Relaxed structures: amorphous Si0.8Sc0.2O1.16N0.5 on 4H-SiC

The learned potential PET-MAD made the insulator by melting and quenching. DFT then relaxed each cell, the stacks only partly.

A periodic stack with two interfaces, and hydrogen caps where the channel is cut (C120H24N25O58Sc9Si155), relaxed in r2SCAN:
391
Lattice="9.2284 5.328 0 -9.2284 5.328 0 0 0 45.6156" pbc="T T T"
Si -4.616 2.676 0.013
Si -1.539 7.983 0.014
Si 4.585 2.67 0.086
Si -6.14 5.334 0.051
Si 6.143 5.309 0.105
Si 3.124 5.354 0.054
C 0.002 1.779 0.504
C 0.012 7.084 0.532
C -1.518 4.443 0.606
C 1.556 4.446 0.637
C -3.079 7.086 0.577
C 3.08 7.127 0.644
C 6.152 7.095 0.649
C 1.516 9.754 0.56
C 3.049 1.783 0.659
C -4.596 4.446 0.659
C 4.629 4.433 0.717
C -1.526 9.753 0.681
Si 0.002 1.778 2.475
Si 3.065 1.773 2.526
Si -4.616 4.444 2.524
Si -1.533 4.441 2.499
Si 1.539 4.439 2.507
Si -3.076 7.096 2.503
Si 0.008 7.097 2.476
Si 3.076 7.109 2.514
Si 6.15 7.104 2.523
Si -1.532 9.764 2.538
Si 1.537 9.765 2.486
Si 4.616 4.439 2.555
C -1.538 0.888 3.142
C 1.538 0.888 3.142
C -6.152 3.552 3.142
C -3.076 3.552 3.142
C 0 3.552 3.142
C 3.076 3.552 3.142
C 6.152 3.552 3.142
C -4.614 6.216 3.142
C -1.538 6.216 3.142
C 1.538 6.216 3.142
C 4.614 6.216 3.142
C 0 8.88 3.142
Si -1.538 0.888 5.036
Si 1.538 0.888 5.036
Si -6.152 3.552 5.036
Si -3.076 3.552 5.036
Si 0 3.552 5.036
Si 3.076 3.552 5.036
Si 6.152 3.552 5.036
Si -4.614 6.216 5.036
Si -1.538 6.216 5.036
Si 1.538 6.216 5.036
Si 4.614 6.216 5.036
Si 0 8.88 5.036
C -3.076 1.776 5.666
C 0 1.776 5.666
C 3.076 1.776 5.666
C -7.69 4.44 5.666
C -4.614 4.44 5.666
C -1.538 4.44 5.666
C 1.538 4.44 5.666
C 4.614 4.44 5.666
C 7.69 4.44 5.666
C -3.076 7.104 5.666
C 0 7.104 5.666
C 3.076 7.104 5.666
Si -3.076 1.776 7.554
Si 0 1.776 7.554
Si 3.076 1.776 7.554
Si -7.69 4.44 7.554
Si -4.614 4.44 7.554
Si -1.538 4.44 7.554
Si 1.538 4.44 7.554
Si 4.614 4.44 7.554
Si 7.69 4.44 7.554
Si -3.076 7.104 7.554
Si 0 7.104 7.554
Si 3.076 7.104 7.554
C 0 0 8.178
C -4.614 2.664 8.178
C -1.538 2.664 8.178
C 1.538 2.664 8.178
C 4.614 2.664 8.178
C -6.152 5.328 8.178
C -3.076 5.328 8.178
C 0 5.328 8.178
C 3.076 5.328 8.178
C 6.152 5.328 8.178
C -1.538 7.992 8.178
C 1.538 7.992 8.178
Si 0 0 10.071
Si -4.614 2.664 10.071
Si -1.538 2.664 10.071
Si 1.538 2.664 10.071
Si 4.614 2.664 10.071
Si -6.152 5.328 10.071
Si -3.076 5.328 10.071
Si 0 5.328 10.071
Si 3.076 5.328 10.071
Si 6.152 5.328 10.071
Si -1.538 7.992 10.071
Si 1.538 7.992 10.071
C -3.076 1.776 10.702
C 0 1.776 10.702
C 3.076 1.776 10.702
C -7.69 4.44 10.702
C -4.614 4.44 10.702
C -1.538 4.44 10.702
C 1.538 4.44 10.702
C 4.614 4.44 10.702
C 7.69 4.44 10.702
C -3.076 7.104 10.702
C 0 7.104 10.702
C 3.076 7.104 10.702
H -3.076 1.776 11.772
H 0 1.776 11.772
H 3.076 1.776 11.772
H -7.69 4.44 11.772
H -4.614 4.44 11.772
H -1.538 4.44 11.772
H 1.538 4.44 11.772
H 4.614 4.44 11.772
H 7.69 4.44 11.772
H -3.076 7.104 11.772
H 0 7.104 11.772
H 3.076 7.104 11.772
H -3.076 1.776 15.632
H 0 1.776 15.632
H 3.076 1.776 15.632
H -7.69 4.44 15.632
H -4.614 4.44 15.632
H -1.538 4.44 15.632
H 1.538 4.44 15.632
H 4.614 4.44 15.632
H 7.69 4.44 15.632
H -3.076 7.104 15.632
H 0 7.104 15.632
H 3.076 7.104 15.632
C -3.076 1.776 16.702
C 0 1.776 16.702
C 3.076 1.776 16.702
C -7.69 4.44 16.702
C -4.614 4.44 16.702
C -1.538 4.44 16.702
C 1.538 4.44 16.702
C 4.614 4.44 16.702
C 7.69 4.44 16.702
C -3.076 7.104 16.702
C 0 7.104 16.702
C 3.076 7.104 16.702
Si 0 0 17.333
Si -4.614 2.664 17.333
Si -1.538 2.664 17.333
Si 1.538 2.664 17.333
Si 4.614 2.664 17.333
Si -6.152 5.328 17.333
Si -3.076 5.328 17.333
Si 0 5.328 17.333
Si 3.076 5.328 17.333
Si 6.152 5.328 17.333
Si -1.538 7.992 17.333
Si 1.538 7.992 17.333
C 0 0 19.227
C -4.614 2.664 19.227
C -1.538 2.664 19.227
C 1.538 2.664 19.227
C 4.614 2.664 19.227
C -6.152 5.328 19.227
C -3.076 5.328 19.227
C 0 5.328 19.227
C 3.076 5.328 19.227
C 6.152 5.328 19.227
C -1.538 7.992 19.227
C 1.538 7.992 19.227
Si -3.076 1.776 19.85
Si 0 1.776 19.85
Si 3.076 1.776 19.85
Si -7.69 4.44 19.85
Si -4.614 4.44 19.85
Si -1.538 4.44 19.85
Si 1.538 4.44 19.85
Si 4.614 4.44 19.85
Si 7.69 4.44 19.85
Si -3.076 7.104 19.85
Si 0 7.104 19.85
Si 3.076 7.104 19.85
C -3.076 1.776 21.738
C 0 1.776 21.738
C 3.076 1.776 21.738
C -7.69 4.44 21.738
C -4.614 4.44 21.738
C -1.538 4.44 21.738
C 1.538 4.44 21.738
C 4.614 4.44 21.738
C 7.69 4.44 21.738
C -3.076 7.104 21.738
C 0 7.104 21.738
C 3.076 7.104 21.738
Si -1.538 0.888 22.368
Si 1.538 0.888 22.368
Si -6.152 3.552 22.368
Si -3.076 3.552 22.368
Si 0 3.552 22.368
Si 3.076 3.552 22.368
Si 6.152 3.552 22.368
Si -4.614 6.216 22.368
Si -1.538 6.216 22.368
Si 1.538 6.216 22.368
Si 4.614 6.216 22.368
Si 0 8.88 22.368
C -1.538 0.888 24.262
C 1.538 0.888 24.262
C -6.152 3.552 24.262
C -3.076 3.552 24.262
C 0 3.552 24.262
C 3.076 3.552 24.262
C 6.152 3.552 24.262
C -4.614 6.216 24.262
C -1.538 6.216 24.262
C 1.538 6.216 24.262
C 4.614 6.216 24.262
C 0 8.88 24.262
Si 0.006 7.102 24.826
Si -0.002 1.78 24.865
Si 3.083 1.786 24.913
Si -7.674 4.434 24.884
Si -4.615 4.434 24.877
Si -1.544 4.432 24.865
Si 1.533 4.432 24.853
Si 4.614 4.441 24.911
Si -3.098 7.113 24.893
Si 3.082 7.098 24.917
Si 6.151 7.098 24.918
Si -1.538 9.764 24.851
C -0.013 1.77 26.748
C -4.606 4.441 26.75
C 1.504 4.415 26.708
C 0.014 7.093 26.662
C -1.508 9.742 26.728
C -7.639 4.434 26.796
C -1.564 4.435 26.751
C -3.129 7.136 26.824
C -3.077 1.776 26.903
C 3.068 1.815 26.854
C 4.588 4.464 26.859
C 3.091 7.088 26.877
Si -0.019 5.319 27.247
Si -9.183 5.324 27.307
Si 6.19 5.289 27.291
Si -1.519 7.926 27.277
Si -1.519 2.675 27.398
Si 1.481 2.662 27.399
Si -3.079 5.344 27.354
Si -6.109 5.356 27.396
Si 1.528 7.966 27.368
Si -4.616 2.715 27.515
Si 2.97 5.292 27.461
Si 4.564 2.733 27.562
O -0.09 5.451 28.885
O -1.357 2.708 29.044
O 2.536 4.989 29.041
O -5.853 5.438 29.044
O -3.191 5.377 28.997
O 1.353 7.731 29.005
N -1.319 7.836 29.016
N -0.026 10.489 29.002
O 6.537 4.746 29.101
N 1.378 2.677 29.17
N -4.603 3.092 29.249
N 4.343 3.129 29.416
Si 0.043 6.907 29.545
Si -1.219 9.401 29.567
Si -4.512 4.756 29.702
Si 2.682 3.567 29.872
O 4.549 5.86 29.851
Si -0.114 2.767 30.067
Si 5.231 4.439 30.146
Si 4.519 7.326 30.537
Si -8.723 5.338 30.59
O -0.212 4.07 31.081
N -0.048 1.483 31.194
O 0.055 6.822 31.156
N -0.623 9.453 31.154
O -7.319 4.945 31.291
O -4.302 5.037 31.301
O -3.324 1.941 31.422
O 3.267 7.511 31.504
N 2.447 3.668 31.636
N 5.792 4.45 31.765
Si -0.38 8.069 32.102
Si 0.865 4.132 32.277
Si 6.002 6.119 32.565
Si -4.623 5.634 32.762
N -4.665 7.394 32.769
O -1.813 7.683 32.775
Si -0.277 1.417 32.883
Si -7.49 4.542 32.867
Si -3.25 8.459 32.895
O 0.983 8.388 33.013
Si 3.125 2.973 33.125
Sc 2.793 6.745 33.235
O 1.14 5.383 33.273
O 7.451 6.346 33.268
N 0.431 2.893 33.464
N -5.942 4.7 33.479
O -8.597 5.537 33.535
N 4.805 6.245 33.709
N 1.74 2.487 34.068
O -3.756 5.331 34.183
O 3.444 4.148 34.317
O 5.972 3.845 34.357
Si 4.839 4.967 34.804
Si -5.172 5.02 35.003
Sc 1.354 4.318 35.145
O 2.591 7.171 35.126
O -5.928 6.245 35.648
O -0.841 7.725 35.932
O -5.06 3.74 36.066
O 8.55 5.09 36.095
Sc 1.415 1.061 36.194
O 1.545 9.258 36.233
O 4.814 5.21 36.362
Si 2.785 8.129 36.358
O 0.537 2.949 36.452
Si -0.07 8.942 36.586
O -1.636 4.618 36.788
O 1.426 5.436 36.751
N -2.051 2.157 37.038
Sc -2.069 6.537 36.987
Si -0.801 3.297 37.331
Si 7.909 6.012 37.357
O -3.939 5.912 37.486
Sc -3.451 3.655 37.6
N 2.955 7.438 37.923
Si 2.015 5.933 38.139
O -6.628 6.314 38.072
N 0.131 0.889 38.162
O 7.013 5.002 38.238
O 0.001 8.672 38.206
Sc 5.05 5.571 38.295
Si -5.085 6.018 38.63
O 3.067 4.885 38.801
O -1.709 6.846 38.836
O -0.634 3.683 38.922
O -5.138 4.391 38.949
Si 1.392 0.979 39.222
O 0.833 6.248 39.178
Si -0.295 7.402 39.324
N 5.284 7.523 39.329
Si 3.697 8.167 39.416
O -5.036 7.073 39.804
O 5.305 4.384 39.921
Sc 8.33 4.896 39.944
O 1.323 2.444 40.013
Si -0.314 2.868 40.322
Sc 3.284 3.484 40.292
N -7.954 5.141 40.382
N -1.426 1.604 40.533
N -0.131 8.265 40.744
Si -3.021 2.101 40.811
N 2.819 8.032 40.837
Si 1.399 8.892 40.822
Si 5.569 4.714 41.472
O -3.135 3.461 41.707
O -0.265 3.774 41.654
O 5.303 6.306 41.686
O 7.146 4.427 41.848
O 2.165 4.373 41.903
O 4.427 3.736 42.032
Si 0.807 4.055 42.854
Sc 3.253 7.105 42.919
Si 3.285 3.774 43.336
Si -3.142 3.548 43.351
Si 7.587 4.384 43.46
N 1.734 2.939 43.801
N -4.528 2.784 43.929
O -3.075 5.083 43.944
O 0.123 5.131 43.879
O 1.737 7.928 43.889
O -0.279 10.485 43.907
O -1.789 2.789 43.954
N 3.304 5.336 43.991
O -1.584 8.184 43.978
O 4.358 2.758 44.111
O 6.294 5.158 44.073
Si 1.567 2.695 45.54
Si 0.04 5.29 45.549
Si 1.569 7.977 45.508
Si -1.573 2.668 45.596
Si -3.074 5.304 45.591
Si -0.023 10.634 45.577

A periodic stack with two interfaces, and hydrogen caps where the channel is cut (C120H24N25O58Sc9Si155), relaxed in r2SCAN:
391
Lattice="9.2284 5.328 0 -9.2284 5.328 0 0 0 46.2698" pbc="T T T"
Si -1.549 2.677 -0.003
Si 4.662 2.727 0.016
Si -9.204 5.341 -0.001
Si 0.012 5.294 0.034
Si 3.055 5.382 0.026
Si -1.539 8.043 0.015
Si 6.179 5.374 0.083
Si 4.624 7.97 0.056
C 0.029 1.805 0.541
C -4.603 4.46 0.535
C 0.026 7.127 0.514
C 1.553 4.444 0.641
C -7.67 4.467 0.638
C 4.618 4.481 0.647
C -6.1 7.121 0.578
C -3.059 7.115 0.62
C -3.058 1.8 0.693
C -1.533 4.443 0.683
C 7.722 4.472 0.671
C 3.065 7.156 0.651
Si -3.07 1.778 2.545
Si 0.006 1.784 2.477
Si -7.685 4.441 2.513
Si -4.614 4.446 2.485
Si -1.539 4.435 2.532
Si 1.54 4.434 2.51
Si 4.612 4.445 2.522
Si 7.699 4.447 2.531
Si -6.142 7.106 2.491
Si -3.075 7.102 2.511
Si 0.009 7.11 2.479
Si 3.068 7.116 2.521
C -1.538 0.888 3.142
C 1.538 0.888 3.142
C -6.152 3.552 3.142
C -3.076 3.552 3.142
C 0 3.552 3.142
C 3.076 3.552 3.142
C 6.152 3.552 3.142
C -4.614 6.216 3.142
C -1.538 6.216 3.142
C 1.538 6.216 3.142
C 4.614 6.216 3.142
C 0 8.88 3.142
Si -1.538 0.888 5.036
Si 1.538 0.888 5.036
Si -6.152 3.552 5.036
Si -3.076 3.552 5.036
Si 0 3.552 5.036
Si 3.076 3.552 5.036
Si 6.152 3.552 5.036
Si -4.614 6.216 5.036
Si -1.538 6.216 5.036
Si 1.538 6.216 5.036
Si 4.614 6.216 5.036
Si 0 8.88 5.036
C -3.076 1.776 5.666
C 0 1.776 5.666
C 3.076 1.776 5.666
C -7.69 4.44 5.666
C -4.614 4.44 5.666
C -1.538 4.44 5.666
C 1.538 4.44 5.666
C 4.614 4.44 5.666
C 7.69 4.44 5.666
C -3.076 7.104 5.666
C 0 7.104 5.666
C 3.076 7.104 5.666
Si -3.076 1.776 7.554
Si 0 1.776 7.554
Si 3.076 1.776 7.554
Si -7.69 4.44 7.554
Si -4.614 4.44 7.554
Si -1.538 4.44 7.554
Si 1.538 4.44 7.554
Si 4.614 4.44 7.554
Si 7.69 4.44 7.554
Si -3.076 7.104 7.554
Si 0 7.104 7.554
Si 3.076 7.104 7.554
C 0 0 8.178
C -4.614 2.664 8.178
C -1.538 2.664 8.178
C 1.538 2.664 8.178
C 4.614 2.664 8.178
C -6.152 5.328 8.178
C -3.076 5.328 8.178
C 0 5.328 8.178
C 3.076 5.328 8.178
C 6.152 5.328 8.178
C -1.538 7.992 8.178
C 1.538 7.992 8.178
Si 0 0 10.071
Si -4.614 2.664 10.071
Si -1.538 2.664 10.071
Si 1.538 2.664 10.071
Si 4.614 2.664 10.071
Si -6.152 5.328 10.071
Si -3.076 5.328 10.071
Si 0 5.328 10.071
Si 3.076 5.328 10.071
Si 6.152 5.328 10.071
Si -1.538 7.992 10.071
Si 1.538 7.992 10.071
C -3.076 1.776 10.702
C 0 1.776 10.702
C 3.076 1.776 10.702
C -7.69 4.44 10.702
C -4.614 4.44 10.702
C -1.538 4.44 10.702
C 1.538 4.44 10.702
C 4.614 4.44 10.702
C 7.69 4.44 10.702
C -3.076 7.104 10.702
C 0 7.104 10.702
C 3.076 7.104 10.702
H -3.076 1.776 11.772
H 0 1.776 11.772
H 3.076 1.776 11.772
H -7.69 4.44 11.772
H -4.614 4.44 11.772
H -1.538 4.44 11.772
H 1.538 4.44 11.772
H 4.614 4.44 11.772
H 7.69 4.44 11.772
H -3.076 7.104 11.772
H 0 7.104 11.772
H 3.076 7.104 11.772
H -3.076 1.776 15.632
H 0 1.776 15.632
H 3.076 1.776 15.632
H -7.69 4.44 15.632
H -4.614 4.44 15.632
H -1.538 4.44 15.632
H 1.538 4.44 15.632
H 4.614 4.44 15.632
H 7.69 4.44 15.632
H -3.076 7.104 15.632
H 0 7.104 15.632
H 3.076 7.104 15.632
C -3.076 1.776 16.702
C 0 1.776 16.702
C 3.076 1.776 16.702
C -7.69 4.44 16.702
C -4.614 4.44 16.702
C -1.538 4.44 16.702
C 1.538 4.44 16.702
C 4.614 4.44 16.702
C 7.69 4.44 16.702
C -3.076 7.104 16.702
C 0 7.104 16.702
C 3.076 7.104 16.702
Si 0 0 17.333
Si -4.614 2.664 17.333
Si -1.538 2.664 17.333
Si 1.538 2.664 17.333
Si 4.614 2.664 17.333
Si -6.152 5.328 17.333
Si -3.076 5.328 17.333
Si 0 5.328 17.333
Si 3.076 5.328 17.333
Si 6.152 5.328 17.333
Si -1.538 7.992 17.333
Si 1.538 7.992 17.333
C 0 0 19.227
C -4.614 2.664 19.227
C -1.538 2.664 19.227
C 1.538 2.664 19.227
C 4.614 2.664 19.227
C -6.152 5.328 19.227
C -3.076 5.328 19.227
C 0 5.328 19.227
C 3.076 5.328 19.227
C 6.152 5.328 19.227
C -1.538 7.992 19.227
C 1.538 7.992 19.227
Si -3.076 1.776 19.85
Si 0 1.776 19.85
Si 3.076 1.776 19.85
Si -7.69 4.44 19.85
Si -4.614 4.44 19.85
Si -1.538 4.44 19.85
Si 1.538 4.44 19.85
Si 4.614 4.44 19.85
Si 7.69 4.44 19.85
Si -3.076 7.104 19.85
Si 0 7.104 19.85
Si 3.076 7.104 19.85
C -3.076 1.776 21.738
C 0 1.776 21.738
C 3.076 1.776 21.738
C -7.69 4.44 21.738
C -4.614 4.44 21.738
C -1.538 4.44 21.738
C 1.538 4.44 21.738
C 4.614 4.44 21.738
C 7.69 4.44 21.738
C -3.076 7.104 21.738
C 0 7.104 21.738
C 3.076 7.104 21.738
Si -1.538 0.888 22.369
Si 1.538 0.888 22.369
Si -6.152 3.552 22.369
Si -3.076 3.552 22.369
Si 0 3.552 22.369
Si 3.076 3.552 22.369
Si 6.152 3.552 22.369
Si -4.614 6.216 22.369
Si -1.538 6.216 22.369
Si 1.538 6.216 22.369
Si 4.614 6.216 22.369
Si 0 8.88 22.369
C -1.538 0.888 24.262
C 1.538 0.888 24.262
C -6.152 3.552 24.262
C -3.076 3.552 24.262
C 0 3.552 24.262
C 3.076 3.552 24.262
C 6.152 3.552 24.262
C -4.614 6.216 24.262
C -1.538 6.216 24.262
C 1.538 6.216 24.262
C 4.614 6.216 24.262
C 0 8.88 24.262
Si -0.006 1.769 24.925
Si -4.619 4.432 24.878
Si -1.539 4.426 24.874
Si 1.539 4.429 24.872
Si 4.611 4.443 24.901
Si 7.689 4.444 24.916
Si -6.144 7.096 24.923
Si -3.074 7.094 24.882
Si -0.01 7.107 24.856
Si 3.068 7.099 24.891
Si 6.151 7.1 24.863
Si 1.528 9.771 24.91
C 1.529 4.398 26.742
C -0.036 7.101 26.707
C 6.128 7.083 26.707
C -4.634 4.4 26.754
C -1.546 4.391 26.751
C 4.595 4.439 26.81
C 7.668 4.442 26.839
C -3.076 7.059 26.759
C 3.035 7.086 26.797
C 1.505 9.767 26.821
C -0.021 1.75 26.869
C -6.127 7.068 26.882
Si -0.025 5.316 27.283
Si -1.606 2.627 27.432
Si 1.539 2.631 27.423
Si -6.148 5.247 27.438
Si -3.082 5.257 27.354
Si 3.039 5.308 27.416
Si 6.123 5.349 27.416
Si 4.596 7.95 27.351
Si -4.547 7.991 27.424
Si -1.563 7.976 27.389
Si 1.483 7.979 27.368
Si -0.029 10.637 27.549
O -3.054 5.007 28.936
N 0.132 5.46 28.986
O 4.678 7.778 28.98
O 1.233 7.952 28.993
O -4.195 8.126 29.02
O -1.91 2.497 29.054
O -6.127 5.052 29.064
O 2.833 5.234 29.072
O 6.083 5.557 29.068
N -1.484 7.9 29.133
N 1.576 2.863 29.168
O 9.169 5.336 29.205
Si 1.44 4.551 29.61
Si -0.025 7.089 29.623
Si 5.974 7.083 29.712
Si -2.951 8.014 30.09
Si 2.174 2.122 30.554
Si -3.037 5.053 30.554
Si -6.173 4.654 30.67
O -2.988 6.603 30.811
Si 0.101 0.116 30.856
N -4.522 4.456 31.13
N -7.436 5.913 31.073
O 3.488 2.724 31.166
O 1.105 4.28 31.196
O -1.619 4.526 31.192
N 0.218 6.788 31.259
O -0.868 1.324 31.417
N 5.712 7.244 31.411
N 5.999 3.573 31.569
N 2.613 8.579 31.603
Si -0.221 5.184 31.746
N -0.216 9.365 31.79
Si -4.809 3.043 32.097
Si 0.998 8.062 32.198
Si 4.612 2.758 32.393
Si -2.169 1.468 32.454
Si -1.818 9.226 32.575
O -4.196 6.587 32.942
O 7.021 5.352 33.188
O -0.226 5.169 33.314
O -2.068 2.528 33.679
O -1.678 8.084 33.689
N -4.685 3.108 33.769
N 1.214 7.584 33.806
N 3.729 3.019 33.852
Si 0.591 6.087 34.425
Si -4.695 6.867 34.493
Si -3.271 2.948 34.748
O 1.764 5.025 34.785
Sc 2.728 8.829 34.825
Si 2.934 3.937 35.075
O -5.516 5.616 35.191
Si -1.832 7.598 35.268
O 4.157 4.859 35.591
N -0.706 6.251 35.579
N -3.416 7.141 35.564
O -8.611 5.592 35.747
O 5.69 7.013 35.834
N -2.85 4.141 35.9
O 3.148 7.405 35.991
O 2.377 2.834 36.121
O -1.349 8.923 36.101
Si 4.265 6.272 36.312
Si -1.345 4.815 36.373
O -0.315 3.609 36.66
Si -0.244 9.935 36.706
Sc 0.774 1.997 36.793
Sc -4.188 5.659 36.833
O 0.927 8.949 37.363
O 8.284 5.651 37.752
Sc -3.611 2.716 37.893
O -1.874 5.471 37.864
N 4.509 6.099 37.969
O -4.905 4.173 38.071
O -4.579 6.792 38.464
O 1.906 6.695 38.557
Si 1.041 8.036 38.7
O -0.525 7.591 39.043
Si 3.236 5.795 39.064
Sc 6.844 5.497 39.18
Si -1.326 6.157 39.225
N 2.714 4.15 39.627
N -2.986 1.998 39.674
O 6.015 3.651 39.666
N 1.707 1.012 39.824
Sc -5.538 5.085 39.766
Si -3.988 7.542 39.773
O 1.553 9.052 39.899
O -0.393 5.218 40.127
O -2.601 6.63 40.145
Si 2.506 2.457 40.306
O 8.51 4.922 40.576
Si -8.326 5.09 40.655
N 3.625 6.317 40.658
O -4.851 3.656 40.862
N -5.195 7.196 40.914
Si 5.014 7.459 40.873
Sc -1.634 8.477 41.105
Si 2.697 4.783 41.258
O 1.863 3.12 41.679
Si -0.162 5.647 41.709
O 1.445 5.605 41.996
O -0.544 7.17 41.989
O -7.835 4.83 42.28
O 6.323 3.662 42.445
N 5.45 7.013 42.44
O 3.707 4.529 42.534
O -1.185 4.607 42.453
Sc 3.234 2.691 43.138
Sc 3.451 6.533 43.147
Si -7.721 4.589 43.888
Si 6.117 7.064 43.927
Si 6.259 3.815 43.998
Si -1.514 4.407 44.007
N -1.821 2.769 44.521
O -6.379 5.336 44.539
O 1.688 8.348 44.494
O 1.88 2.695 44.579
O 4.877 2.952 44.605
O -2.788 5.286 44.609
N 6.238 5.434 44.619
O 0.187 10.53 44.624
O -0.166 5.028 44.705
O 2.919 5.557 44.722
O 4.709 7.697 44.701
O -1.756 8.278 44.685
Si 1.608 2.701 46.165
Si -3.025 5.341 46.25
Si -6.157 5.355 46.218
Si 1.577 8.054 46.192
